Relaxed structures: RuBi2O6

In RuBi2O6, one Bi atom in 8 (8-fold site) was replaced by Si, Sn or Te. All runs used one cell of 36 atoms, in which the atoms and the lattice relaxed.

RuBi2O6 (C2/m), relaxed in HSE06:
{"group": "C2/m", "cell": {"a": 15.934, "b": 3.75, "c": 8.034, "beta": 101.46}, "sites": [["Bi", "4i", 0.1634, 0, 0.0724], ["Bi", "4i", 0.1771, 0, 0.6071], ["O", "4i", 0.0044, 0, 0.7028], ["O", "4i", 0.0768, 0.5, 0.5134], ["O", "4i", 0.077, 0.5, 0.1733], ["O", "4i", 0.1096, 0.5, 0.8321], ["O", "4i", 0.232, 0, 0.365], ["O", "4i", 0.2457, 0.5, 0.1179], ["Ru", "4i", 0.0029, 0.5, 0.7044]]}

Si substituting for Bi (8-fold site) in RuBi2O6 (C2/m), 1 in 8, relaxed in r2SCAN (doubtful: the result may have an error that comes from the set-up or the analysis):
36
Lattice="0.0116 7.5264 -0.0102 1.6974 0.0131 -8.0134 -8.0935 -1.894 0.0386" pbc="T T T"
Bi -3.948 1.517 -7.508
O -0.134 1.804 -7.061
O -2.557 -0.102 -6.979
O -5.834 3.537 -6.901
O -2.183 3.904 -6.88
Si -2.256 5.653 -6.94
O -0.568 5.914 -6.741
O -5.395 0.195 -6.444
Ru 1.111 1.872 -5.674
Ru 1.086 5.681 -5.713
O -6.866 -1.873 -5.646
O 0.732 3.778 -5.629
O -2.961 5.616 -5.391
O -3.296 1.959 -4.885
Bi -2.051 0.047 -4.602
Bi -1.877 3.714 -4.637
O -0.387 1.763 -4.295
O -6.037 3.708 -4.071
O -0.431 5.81 -4.114
O -6.113 0.087 -3.843
Bi -4.68 1.982 -3.07
O -3.281 -0.173 -2.794
O -3.351 3.889 -2.816
Ru 0.526 1.938 -2.555
O 0.307 3.785 -2.569
Bi -4.847 5.581 -2.589
Ru 0.47 5.655 -2.463
O -7.336 5.67 -2.387
O -1.148 1.79 -1.693
O -5.981 3.619 -1.614
O -0.871 5.749 -1.331
O -6.174 0.218 -1.234
O -3.763 1.877 -0.92
Bi -2.323 0.135 -0.661
O -3.945 5.578 -0.611
Bi -2.373 3.531 -0.546

Si substituting for Bi (8-fold site) in RuBi2O6 (C2/m), 1 in 8, relaxed in PBEsol (doubtful: the result may have an error that comes from the set-up or the analysis):
36
Lattice="0.0041 7.4881 -0.0237 1.6393 0.0258 -7.9745 -8.0365 -1.8765 -0.0051" pbc="T T T"
Bi -3.935 1.715 -7.35
O -2.6 -0.104 -6.972
O -0.225 1.809 -7.01
Si -2.324 5.625 -6.95
O -5.8 3.42 -6.865
O -2.283 3.878 -6.92
O -0.611 5.862 -6.75
O -5.449 0.283 -6.526
Ru 1.049 1.856 -5.659
O -6.838 5.625 -5.726
Ru 1.011 5.646 -5.668
O 0.602 3.754 -5.541
O -3.006 5.575 -5.378
O -3.323 1.951 -5.028
Bi -1.853 3.694 -4.663
Bi -2.074 0.06 -4.633
O -0.406 1.704 -4.247
O -6.042 3.715 -4.065
O -0.459 5.819 -4.124
O -6.065 0.082 -3.901
Bi -4.689 1.896 -2.993
O -3.3 -0.078 -2.81
O -3.27 3.827 -2.818
Bi -4.838 5.532 -2.674
O 0.263 3.774 -2.592
Ru -7.501 0.064 -2.528
Ru 0.468 5.63 -2.473
O -7.212 5.654 -2.382
O -1.094 1.782 -1.629
O -5.933 3.586 -1.64
O -6.072 0.321 -1.365
O -0.891 5.743 -1.351
O -3.748 1.891 -0.913
O -3.9 5.558 -0.678
Bi -2.355 0.128 -0.62
Bi -2.335 3.563 -0.635

Si substituting for Bi (8-fold site) in RuBi2O6 (C2/m), 1 in 8, relaxed in HSE06 (doubtful: the result may have an error that comes from the set-up or the analysis):
36
Lattice="0.0215 7.4754 -0.005 1.79 0.0094 -8.1032 -8.2255 -1.8915 0.1037" pbc="T T T"
Bi -3.819 1.474 -7.773
O 0.106 1.747 -7.192
O -2.666 -0.117 -6.969
Si -2.187 5.647 -6.966
O -6.107 3.425 -6.933
O -2.052 3.883 -6.919
O -0.546 6.039 -6.725
O -5.486 0.478 -6.071
Ru 1.102 5.633 -5.761
Ru 1.195 1.872 -5.731
O 0.52 3.774 -5.688
O -6.808 5.609 -5.591
O -2.889 5.537 -5.424
O -3.217 1.994 -4.821
Bi -1.721 3.697 -4.711
Bi -2.088 0.037 -4.637
O -0.317 1.706 -4.439
O -6.12 3.602 -4.07
O -0.325 5.808 -4.144
O -6.254 0.062 -3.717
Bi -4.651 2.091 -3.173
O -3.284 -0.305 -2.794
O -3.482 3.889 -2.725
Ru 0.547 1.896 -2.628
O 0.274 3.723 -2.597
Bi -4.895 5.612 -2.49
Ru 0.533 5.591 -2.517
O -7.407 5.603 -2.318
O -1.183 1.681 -1.876
O -6.131 3.52 -1.569
O -0.871 5.703 -1.42
O -6.32 0.13 -1.143
O -3.814 1.821 -0.888
Bi -2.213 0.044 -0.787
Bi -2.446 3.489 -0.54
O -3.959 5.545 -0.546

Sn substituting for Bi (8-fold site) in RuBi2O6 (C2/m), 1 in 8, relaxed in r2SCAN:
36
Lattice="-0.0034 7.4562 0.0648 1.5423 -0.069 -7.8408 -7.8655 -1.861 -0.0911" pbc="T T T"
Bi -3.996 1.741 -7.249
Sn -3.806 5.655 -7.149
O -2.828 3.75 -6.955
O -2.609 -0.052 -6.905
O -5.378 4.087 -6.789
O -0.346 1.981 -6.662
O -0.427 5.391 -6.51
O -5.203 -0.333 -6.443
O -6.465 1.842 -5.709
Ru -6.75 3.73 -5.654
Ru 1.065 1.853 -5.471
O 0.728 -0.017 -5.447
O -3.26 1.768 -5.041
O -3.249 5.601 -5.026
Bi -1.831 -0.029 -4.766
Bi -1.925 3.713 -4.811
O -0.386 2.025 -4.07
O -5.827 3.753 -3.977
O -0.367 5.312 -3.998
O -5.878 -0.089 -3.781
Bi -4.545 1.866 -3.09
O -3.096 3.722 -2.873
Bi -4.495 5.54 -2.945
O -3.055 -0.028 -2.839
O 0.274 -0.065 -2.496
Ru -7.366 -0.092 -2.392
Ru -7.361 3.688 -2.402
O -6.989 1.775 -2.204
O -1.103 1.943 -1.474
O -5.796 3.889 -1.514
O -0.926 5.444 -1.262
O -6.079 -0.425 -1.028
O -3.822 1.815 -0.917
O -3.76 5.658 -0.799
Bi -2.415 0.042 -0.631
Bi -2.469 3.701 -0.485

Sn substituting for Bi (8-fold site) in RuBi2O6 (C2/m), 1 in 8, relaxed in PBEsol:
36
Lattice="-0.0006 7.4315 0.0502 1.5215 -0.0531 -7.8207 -7.8541 -1.8575 -0.1057" pbc="T T T"
Bi -4.024 1.737 -7.25
Sn -3.812 5.646 -7.147
O -2.833 3.743 -6.952
O -2.615 -0.035 -6.886
O -5.381 4.035 -6.78
O -0.359 1.961 -6.674
O -5.205 -0.305 -6.454
O -0.449 5.389 -6.518
O -6.496 1.837 -5.714
Ru 1.042 1.852 -5.462
Ru 1.085 5.57 -5.549
O 0.724 -0.012 -5.441
O -3.27 1.782 -5.033
O -3.259 5.587 -5.021
Bi -1.825 -0.022 -4.757
Bi -1.932 3.703 -4.828
O -0.401 2.012 -4.07
O -5.84 3.742 -3.97
O -0.378 5.326 -4.016
O -5.879 -0.081 -3.797
Bi -4.534 1.865 -3.085
Bi -4.496 5.534 -2.954
O -3.092 3.712 -2.874
O -3.057 -0.021 -2.841
O 0.303 -0.052 -2.475
Ru -7.352 -0.079 -2.41
Ru -7.343 3.68 -2.426
O -7.016 1.785 -2.247
O -1.107 1.928 -1.467
O -5.784 3.859 -1.52
O -0.937 5.447 -1.288
O -6.057 -0.365 -1.053
O -3.809 1.811 -0.922
O -3.756 5.638 -0.816
Bi -2.392 0.051 -0.617
Bi -2.457 3.686 -0.507

Te substituting for Bi (8-fold site) in RuBi2O6 (C2/m), 1 in 8, relaxed in r2SCAN:
36
Lattice="-0.0153 7.5451 -0.0154 1.5767 0.0123 -7.884 -7.9036 -1.8697 -0.0438" pbc="T T T"
Bi -3.942 1.99 -7.415
Te -3.651 5.616 -7.186
O -2.696 -0.189 -6.986
O -2.594 3.953 -6.946
O -0.294 5.766 -6.784
O -5.451 0.106 -6.717
O -0.511 1.755 -6.51
O -5.258 3.695 -6.448
Ru 1.074 1.871 -5.592
O 0.861 3.772 -5.562
O -6.73 5.673 -5.571
Ru 1.054 5.675 -5.563
O -3.364 5.675 -5.164
O -3.184 1.908 -5.008
Bi -1.856 0.054 -4.797
Bi -1.727 3.696 -4.716
O -0.435 5.746 -4.137
O -0.462 1.806 -4.003
O -5.896 0.084 -3.93
O -5.917 3.723 -3.819
Bi -4.602 5.693 -3.154
Bi -4.488 1.89 -3.077
O -3.109 -0.023 -2.896
O -3.042 3.845 -2.888
Ru -7.394 0.031 -2.364
Ru -7.412 3.79 -2.422
O 0.248 3.782 -2.431
O -7.16 5.679 -2.366
O -1.113 5.799 -1.519
O -5.85 0.277 -1.444
O -0.92 1.794 -1.258
O -6.045 3.558 -1.213
O -3.663 1.967 -0.901
O -3.875 5.607 -0.927
Bi -2.362 3.849 -0.699
Bi -2.408 0.009 -0.58

Te substituting for Bi (8-fold site) in RuBi2O6 (C2/m), 1 in 8, relaxed in PBEsol:
36
Lattice="-0.0111 7.498 -0.0138 1.5443 0.0115 -7.8446 -7.889 -1.8625 -0.0733" pbc="T T T"
Bi -3.987 1.953 -7.382
Te -3.716 5.578 -7.183
O -2.718 -0.166 -6.959
O -2.625 3.908 -6.938
O -0.322 5.687 -6.78
O -5.408 0.039 -6.648
O -0.516 1.807 -6.538
O -5.256 3.74 -6.455
Ru 1.034 1.866 -5.553
O 0.907 3.755 -5.561
Ru 1.026 5.64 -5.533
O 1.066 7.499 -5.502
O -3.36 5.624 -5.144
O -3.219 1.894 -5.023
Bi -1.859 0.047 -4.798
Bi -1.785 3.699 -4.745
O -0.45 5.68 -4.121
O -0.464 1.829 -4.022
O -5.906 0.075 -3.913
O -5.914 3.704 -3.831
Bi -4.487 1.878 -3.065
Bi -4.593 5.647 -3.118
O -3.104 -0.026 -2.899
O -3.067 3.81 -2.891
Ru -7.368 0.028 -2.396
Ru -7.387 3.76 -2.435
O 0.345 3.76 -2.377
O -7.182 5.64 -2.404
O -1.109 5.728 -1.505
O -5.846 0.197 -1.412
O -0.956 1.797 -1.311
O -6.019 3.619 -1.202
O -3.682 1.934 -0.901
O -3.847 5.584 -0.932
Bi -2.352 3.803 -0.66
Bi -2.401 -0.01 -0.577
